Relaxed structures from a DFT study of Ge on P's site at the P core of the 30° Shockley partial in InP (F-43m)

They can include metastable forms and reference structures, such as a clean host or a free molecule. Learned potentials proposed many of the starting structures, and made any amorphous part.

The defect in the dipole's cell (GeIn288P287, charge -1), relaxed in r2SCAN:
576
Lattice="22.3452 -20.4671 0.9988 21.172 20.4671 -0.9253 0 0 16.707" pbc="T T T"
P 13.009 9.797 -0.405
In 27.549 7.213 -0.256
P 27.514 9.766 -0.256
In 15.437 10.636 -0.275
In 29.912 10.626 -0.336
P 17.895 6.39 -0.227
P 25.142 6.37 -0.196
In 20.314 7.23 -0.192
P 20.287 9.785 -0.207
In 22.701 10.633 -0.204
P 15.47 13.196 -0.249
P 22.704 13.188 -0.164
In 17.895 14.046 -0.172
In 25.112 14.045 -0.202
In 25.216 3.816 -0.136
P 17.969 16.603 -0.077
P 25.139 16.599 -0.119
In 20.396 17.472 -0.059
In 15.857 0.444 0.036
In 22.937 0.413 0.023
P 13.525 -0.478 0.143
In 27.995 -2.98 0.235
In 13.538 -3.033 0.295
P 30.529 -7.224 0.393
P 32.976 -3.74 0.368
In 11.175 -6.567 0.485
In 32.95 -6.319 0.484
P 11.22 -4.053 0.489
P 8.744 -7.307 0.631
In 6.362 -2.995 0.728
In 35.418 -2.927 0.849
P 6.419 -0.434 0.884
In 4.079 0.459 0.979
P 42.959 -0.437 1.102
In 40.569 0.425 1.169
P 4.411 3.004 1.247
P 35.619 -0.395 1.28
In 6.862 3.843 1.315
P 6.92 6.402 1.429
In 35.927 3.883 1.518
P 35.97 6.435 1.557
In 9.359 7.21 1.618
P 9.998 -0.647 1.677
P 11.896 2.925 1.721
P 33.522 3.122 1.688
In 31.149 7.276 1.704
P 31.135 9.819 1.734
In 11.795 10.676 1.664
In 14.301 3.828 1.846
P 14.246 6.387 1.764
P 28.763 6.38 1.827
P 16.656 9.79 1.824
In 26.314 10.628 1.837
In 28.826 3.821 1.888
P 21.525 6.378 1.903
In 16.669 7.232 1.851
In 23.937 7.225 1.892
P 23.905 9.78 1.882
In 19.077 10.637 1.88
P 19.096 13.194 1.92
P 26.307 13.182 1.873
In 21.513 14.05 1.934
P 31.261 -0.456 1.977
P 19.183 2.978 1.953
P 26.426 2.967 1.957
In 21.595 3.823 1.968
P 21.572 16.606 2.028
In 23.987 17.474 1.995
P 24.173 -0.441 2.109
In 19.347 0.428 2.134
In 26.574 0.414 2.07
P 16.95 -0.426 2.185
In 12.258 0.414 2.154
P 19.53 -17.481 2.3
In 21.939 -16.619 2.251
P 22.006 -14.058 2.339
In 24.422 -13.205 2.347
In 21.992 -6.391 2.34
P 21.925 -3.836 2.263
In 17.099 -2.98 2.299
In 24.339 -2.992 2.27
In 33.507 0.656 2.332
In 17.201 -13.194 2.398
P 17.201 -10.639 2.426
P 24.443 -10.645 2.377
In 19.609 -9.793 2.377
In 26.865 -9.804 2.419
P 19.581 -7.237 2.358
P 26.854 -7.244 2.386
In 14.751 -6.406 2.448
P 14.708 -3.849 2.406
P 29.231 -3.838 2.357
In 31.652 -2.952 2.393
In 29.277 -6.395 2.461
In 9.969 -3.114 2.486
P 31.727 -10.68 2.563
In 12.376 -9.825 2.566
P 12.359 -7.276 2.607
P 34.164 -7.215 2.6
In 7.537 -6.437 2.716
In 36.6 -6.397 2.827
P 7.563 -3.889 2.774
In 7.834 0.425 2.813
P 36.66 -3.838 2.919
In 39.109 -3.007 3.017
P 2.979 -0.433 3.094
P 39.369 -0.458 3.238
In 0.592 0.435 3.159
In 36.979 0.373 3.351
P 8.137 2.932 3.386
P 37.098 2.958 3.572
In 10.591 3.725 3.748
P 10.585 6.312 3.73
In 34.776 7.264 3.664
In 32.381 3.978 3.805
P 32.348 6.505 3.795
In 13 7.215 3.834
P 13.007 9.79 3.772
In 29.928 10.652 3.83
In 27.557 7.235 3.916
P 27.525 9.79 3.917
In 15.432 10.64 3.902
P 15.458 13.203 3.929
P 15.53 2.973 3.971
P 30.035 2.963 3.963
In 17.954 3.82 4.027
In 25.217 3.822 4.037
P 17.889 6.377 3.952
P 25.152 6.378 3.978
In 20.308 7.225 3.986
P 20.289 9.783 3.97
In 22.704 10.637 3.974
P 22.719 13.195 4.013
In 17.884 14.045 4.01
In 25.13 14.055 3.977
In 30.121 0.384 4.105
P 22.814 2.971 4.063
P 17.948 16.602 4.112
P 25.194 16.615 4.059
In 20.371 17.467 4.125
P 27.729 -0.453 4.197
P 20.583 -0.436 4.208
In 15.669 0.427 4.239
In 22.975 0.42 4.189
P 23.133 -17.472 4.338
In 25.558 -16.615 4.341
In 20.717 -2.988 4.347
In 18.318 -16.629 4.397
P 25.628 -14.054 4.438
In 20.796 -13.208 4.432
P 23.204 -7.239 4.438
P 18.317 -3.839 4.381
P 25.56 -3.844 4.379
In 27.981 -2.994 4.42
P 13.24 -0.438 4.373
P 18.388 -14.065 4.475
In 28.052 -13.203 4.506
P 20.81 -10.647 4.465
P 28.089 -10.64 4.521
In 16.002 -9.8 4.527
In 23.224 -9.798 4.46
P 15.975 -7.249 4.52
In 18.376 -6.394 4.45
In 25.624 -6.4 4.463
P 32.989 -3.729 4.542
In 13.48 -2.99 4.477
P 13.604 -10.66 4.622
In 30.518 -9.794 4.631
P 30.532 -7.22 4.569
In 11.118 -6.371 4.671
In 32.953 -6.312 4.659
P 11.069 -3.784 4.689
P 8.735 -7.264 4.794
In 6.441 -3.001 4.904
In 35.458 -2.971 5.019
P 6.737 -0.442 4.991
In 4.295 0.425 5.135
In 33.592 0.649 5.128
P 42.884 -0.44 5.29
In 40.495 0.428 5.371
P 4.448 2.983 5.415
P 35.838 -0.473 5.483
In 6.888 3.817 5.469
P 6.931 6.383 5.588
In 35.952 3.893 5.677
P 35.978 6.442 5.742
In 9.363 7.206 5.788
In 11.794 10.675 5.84
P 11.844 2.889 5.927
P 33.566 3.098 5.863
P 14.23 6.363 5.946
In 31.142 7.288 5.899
P 31.131 9.828 5.908
In 14.272 3.797 6.033
In 28.814 3.827 6.029
P 28.757 6.385 5.998
In 16.657 7.219 6.026
P 16.651 9.78 5.997
In 26.313 10.622 6.015
P 19.191 2.977 6.128
P 26.416 2.968 6.13
In 21.602 3.823 6.144
P 21.528 6.377 6.078
In 23.939 7.222 6.066
P 23.904 9.777 6.059
In 19.073 10.63 6.055
P 19.097 13.187 6.091
P 26.301 13.174 6.058
In 21.514 14.048 6.107
P 31.468 -0.384 6.18
P 21.578 16.605 6.192
In 23.992 17.482 6.16
P 16.975 -0.436 6.286
P 24.146 -0.445 6.303
In 19.365 0.427 6.27
In 26.536 0.415 6.272
In 21.926 -16.617 6.431
P 19.514 -17.48 6.476
P 21.999 -14.057 6.515
In 24.415 -13.201 6.522
P 19.578 -7.235 6.545
In 21.99 -6.391 6.523
P 14.711 -3.859 6.538
P 21.922 -3.837 6.451
P 29.257 -3.814 6.53
In 17.1 -2.988 6.457
In 24.335 -2.994 6.453
In 17.207 -13.189 6.576
P 17.202 -10.635 6.614
P 24.444 -10.64 6.55
In 19.609 -9.791 6.559
In 26.865 -9.792 6.598
P 26.863 -7.231 6.563
In 14.757 -6.413 6.606
In 29.289 -6.377 6.637
In 31.681 -2.908 6.569
In 12.108 0.401 6.556
P 31.728 -10.684 6.737
In 12.377 -9.83 6.703
P 12.363 -7.283 6.7
P 34.161 -7.217 6.776
In 7.531 -6.453 6.903
In 9.929 -3.111 6.909
In 36.596 -6.402 7.017
P 7.53 -3.91 6.995
P 36.647 -3.845 7.126
In 39.087 -2.993 7.206
P 3.008 -0.423 7.192
In 7.684 0.445 7.211
In 0.614 0.434 7.279
P 39.305 -0.441 7.457
In 36.916 0.453 7.604
P 8.092 2.966 7.584
P 9.944 -0.633 7.7
P 37.099 3.008 7.761
In 34.762 7.279 7.842
In 10.559 3.741 7.946
P 10.574 6.324 7.909
P 13.005 9.792 7.948
In 32.366 3.898 7.953
P 32.354 6.451 7.961
In 12.994 7.217 8.012
In 29.912 10.629 8.007
P 15.555 2.978 8.144
P 29.998 2.998 8.128
P 17.895 6.39 8.126
In 27.55 7.214 8.096
P 20.286 9.784 8.147
P 27.514 9.767 8.095
In 15.434 10.632 8.078
P 15.467 13.193 8.104
In 30.176 0.451 8.21
P 22.81 2.967 8.245
In 17.966 3.838 8.198
In 25.217 3.816 8.218
P 25.142 6.37 8.157
In 20.314 7.229 8.162
In 22.7 10.631 8.151
P 22.702 13.186 8.191
In 17.892 14.044 8.182
In 25.11 14.042 8.158
P 25.135 16.594 8.242
P 27.782 -0.436 8.343
P 17.965 16.6 8.275
In 20.391 17.47 8.298
P 20.534 -0.432 8.397
In 15.858 0.444 8.389
In 22.938 0.414 8.378
P 23.14 -17.474 8.504
In 25.568 -16.62 8.508
In 20.698 -2.984 8.526
P 13.526 -0.478 8.492
In 18.331 -16.619 8.583
P 25.631 -14.058 8.602
In 20.8 -13.205 8.612
P 20.817 -10.645 8.642
In 23.23 -9.796 8.637
P 23.213 -7.237 8.614
In 18.359 -6.389 8.631
In 25.631 -6.393 8.64
P 18.291 -3.832 8.564
P 25.574 -3.836 8.554
In 13.541 -3.034 8.648
In 27.995 -2.98 8.589
P 18.393 -14.058 8.654
In 28.058 -13.215 8.669
P 28.089 -10.648 8.691
In 15.983 -9.794 8.707
P 15.952 -7.237 8.704
P 30.528 -7.225 8.745
P 32.975 -3.74 8.721
P 13.574 -10.632 8.802
In 30.516 -9.8 8.805
In 11.176 -6.567 8.837
In 32.949 -6.32 8.837
P 11.223 -4.053 8.85
P 8.743 -7.303 8.963
In 6.356 -2.997 9.095
In 35.417 -2.927 9.202
P 6.415 -0.437 9.2
P 42.949 -0.438 9.446
In 4.078 0.454 9.36
In 40.562 0.425 9.517
P 35.618 -0.396 9.633
P 4.413 3.001 9.607
In 6.864 3.842 9.666
P 6.918 6.403 9.772
P 9.978 -0.638 9.94
In 35.927 3.884 9.872
P 35.97 6.436 9.913
P 33.522 3.123 10.042
In 9.357 7.209 9.973
In 11.795 10.676 10.018
P 11.89 2.921 10.077
P 14.243 6.385 10.118
In 31.147 7.281 10.055
P 31.131 9.824 10.083
In 14.296 3.825 10.198
In 28.826 3.822 10.241
P 28.762 6.381 10.18
In 16.667 7.229 10.205
In 23.935 7.22 10.246
P 16.654 9.787 10.177
P 23.902 9.773 10.236
In 19.074 10.634 10.234
In 26.311 10.621 10.19
P 26.304 13.17 10.228
P 31.262 -0.455 10.33
P 19.18 2.976 10.308
P 26.426 2.967 10.31
In 21.593 3.82 10.322
P 21.522 6.374 10.257
P 19.093 13.191 10.273
In 21.509 14.048 10.29
In 26.574 0.414 10.425
P 21.57 16.603 10.381
In 23.986 17.477 10.363
P 16.941 -0.425 10.543
P 24.173 -0.442 10.464
In 12.234 0.403 10.493
In 19.34 0.426 10.489
In 21.939 -16.619 10.606
P 21.925 -3.836 10.618
In 24.339 -2.992 10.625
P 19.529 -17.481 10.652
P 22.006 -14.059 10.69
In 24.423 -13.207 10.696
P 24.443 -10.646 10.726
In 19.609 -9.793 10.732
P 19.581 -7.237 10.714
P 26.855 -7.244 10.74
In 21.992 -6.391 10.695
P 29.231 -3.838 10.71
In 17.092 -2.979 10.655
In 31.652 -2.952 10.747
In 33.508 0.657 10.686
In 17.201 -13.193 10.753
P 17.201 -10.638 10.782
In 26.865 -9.805 10.773
In 14.744 -6.401 10.803
In 29.278 -6.395 10.814
P 14.7 -3.844 10.766
In 9.937 -3.095 10.825
P 31.728 -10.68 10.915
In 12.372 -9.818 10.921
P 12.351 -7.268 10.966
P 34.164 -7.215 10.953
In 7.536 -6.455 11.056
P 7.554 -3.924 11.118
In 36.6 -6.397 11.181
In 7.866 0.414 11.152
P 36.66 -3.838 11.272
In 39.109 -3.007 11.371
P 2.953 -0.433 11.453
In 0.58 0.435 11.505
P 39.37 -0.458 11.591
In 36.98 0.372 11.703
P 8.143 2.954 11.718
P 37.099 2.958 11.925
In 34.774 7.267 12.018
In 10.579 3.739 12.098
P 10.59 6.325 12.083
P 32.346 6.509 12.148
P 13.009 9.795 12.126
In 32.38 3.981 12.158
In 13.002 7.221 12.189
In 29.926 10.652 12.184
P 15.52 2.971 12.325
P 30.035 2.964 12.316
P 17.885 6.373 12.305
P 25.15 6.376 12.331
In 20.303 7.219 12.34
In 27.556 7.233 12.27
P 20.282 9.775 12.323
P 27.524 9.786 12.271
In 15.433 10.642 12.256
In 22.696 10.626 12.328
P 15.458 13.204 12.282
In 25.116 14.038 12.331
P 22.813 2.969 12.417
In 17.946 3.816 12.381
In 25.216 3.82 12.39
P 22.706 13.179 12.366
In 17.885 14.046 12.364
P 25.186 16.58 12.412
In 22.972 0.418 12.543
In 30.122 0.385 12.459
P 17.948 16.602 12.466
In 20.372 17.468 12.479
P 27.73 -0.453 12.551
P 20.579 -0.437 12.562
In 15.645 0.425 12.592
P 23.132 -17.472 12.69
In 25.557 -16.609 12.703
P 18.313 -3.839 12.735
P 25.562 -3.845 12.733
In 20.714 -2.989 12.701
P 13.206 -0.43 12.729
In 18.319 -16.63 12.75
P 18.39 -14.065 12.828
P 25.628 -14.047 12.786
In 20.799 -13.21 12.785
P 20.812 -10.648 12.818
In 23.227 -9.8 12.812
P 23.206 -7.241 12.791
In 18.373 -6.394 12.804
In 25.626 -6.401 12.817
In 13.455 -2.982 12.831
In 27.982 -2.995 12.773
In 28.057 -13.208 12.861
P 28.091 -10.642 12.873
In 15.999 -9.798 12.881
P 15.971 -7.246 12.873
P 30.533 -7.219 12.922
P 32.991 -3.728 12.896
P 13.6 -10.657 12.975
In 30.519 -9.793 12.984
In 11.101 -6.348 13.026
In 32.954 -6.311 13.012
P 11.038 -3.757 13.043
P 8.729 -7.268 13.148
In 6.434 -3.016 13.26
Ge 6.792 -0.459 13.336
In 35.459 -2.97 13.373
In 4.341 0.428 13.472
In 33.595 0.65 13.482
P 42.883 -0.439 13.645
In 40.497 0.427 13.725
P 35.841 -0.472 13.837
P 4.433 3.004 13.775
In 6.887 3.8 13.818
P 6.934 6.377 13.942
In 35.954 3.893 14.03
P 35.979 6.442 14.094
In 9.36 7.21 14.141
P 33.566 3.1 14.215
In 11.795 10.678 14.193
P 11.832 2.889 14.281
P 14.23 6.362 14.299
In 31.14 7.291 14.254
P 31.128 9.832 14.265
In 14.26 3.793 14.388
In 28.814 3.827 14.383
P 21.525 6.374 14.432
P 28.756 6.386 14.353
In 16.655 7.218 14.38
In 23.937 7.217 14.42
P 16.65 9.779 14.351
P 23.9 9.77 14.412
In 19.072 10.629 14.409
In 26.31 10.614 14.37
P 19.098 13.187 14.445
P 26.297 13.162 14.412
P 31.47 -0.383 14.534
P 19.187 2.975 14.481
P 26.416 2.967 14.484
In 21.599 3.82 14.497
In 21.514 14.05 14.459
P 21.583 16.607 14.546
In 23.999 17.492 14.499
P 16.963 -0.436 14.634
In 19.356 0.425 14.622
In 26.536 0.414 14.625
P 24.146 -0.446 14.655
P 19.514 -17.48 14.83
In 21.928 -16.618 14.785
P 21.922 -3.838 14.803
In 17.091 -2.988 14.809
In 24.335 -2.995 14.806
P 22.002 -14.057 14.868
In 17.208 -13.19 14.929
In 24.418 -13.199 14.875
P 24.446 -10.638 14.904
In 19.61 -9.792 14.912
P 19.579 -7.236 14.897
P 26.865 -7.233 14.917
In 21.99 -6.393 14.876
P 14.7 -3.855 14.887
P 29.259 -3.814 14.884
In 31.682 -2.907 14.923
In 12.075 0.398 14.934
P 17.202 -10.635 14.965
In 26.869 -9.795 14.952
P 12.354 -7.276 15.048
In 14.75 -6.409 14.959
In 29.29 -6.377 14.99
P 31.73 -10.68 15.09
In 12.372 -9.824 15.055
P 34.162 -7.214 15.13
In 7.532 -6.475 15.271
In 9.897 -3.084 15.279
In 36.597 -6.399 15.371
P 7.523 -3.948 15.359
P 36.649 -3.843 15.481
P 3.004 -0.412 15.528
In 39.09 -2.992 15.56
In 0.618 0.435 15.636
In 7.693 0.472 15.577
P 39.311 -0.44 15.815
In 36.921 0.453 15.959
P 8.101 2.992 15.959
P 9.928 -0.622 16.147
P 37.101 3.008 16.115
In 34.762 7.278 16.193
In 10.556 3.757 16.3
In 32.366 3.897 16.306
P 10.58 6.337 16.262
P 32.354 6.45 16.314
In 12.998 7.224 16.364
P 15.554 2.978 16.496
P 29.998 2.998 16.481
In 30.176 0.451 16.562
P 22.81 2.966 16.597
In 17.965 3.838 16.551
P 20.532 -0.432 16.746
P 27.782 -0.436 16.696
P 23.14 -17.471 16.859
In 18.332 -16.62 16.936
In 25.565 -16.603 16.855
P 18.29 -3.832 16.912
P 25.574 -3.837 16.907
In 20.697 -2.984 16.877
P 18.394 -14.058 17.007
P 25.631 -14.044 16.962
In 20.803 -13.206 16.965
In 28.063 -13.22 17.021
P 28.091 -10.651 17.047
P 20.818 -10.646 16.995
In 23.232 -9.796 16.991
P 23.213 -7.238 16.967
In 18.359 -6.389 16.982
In 25.632 -6.393 16.992
In 15.983 -9.795 17.057
P 15.952 -7.238 17.052
P 13.574 -10.632 17.151
In 30.517 -9.799 17.159
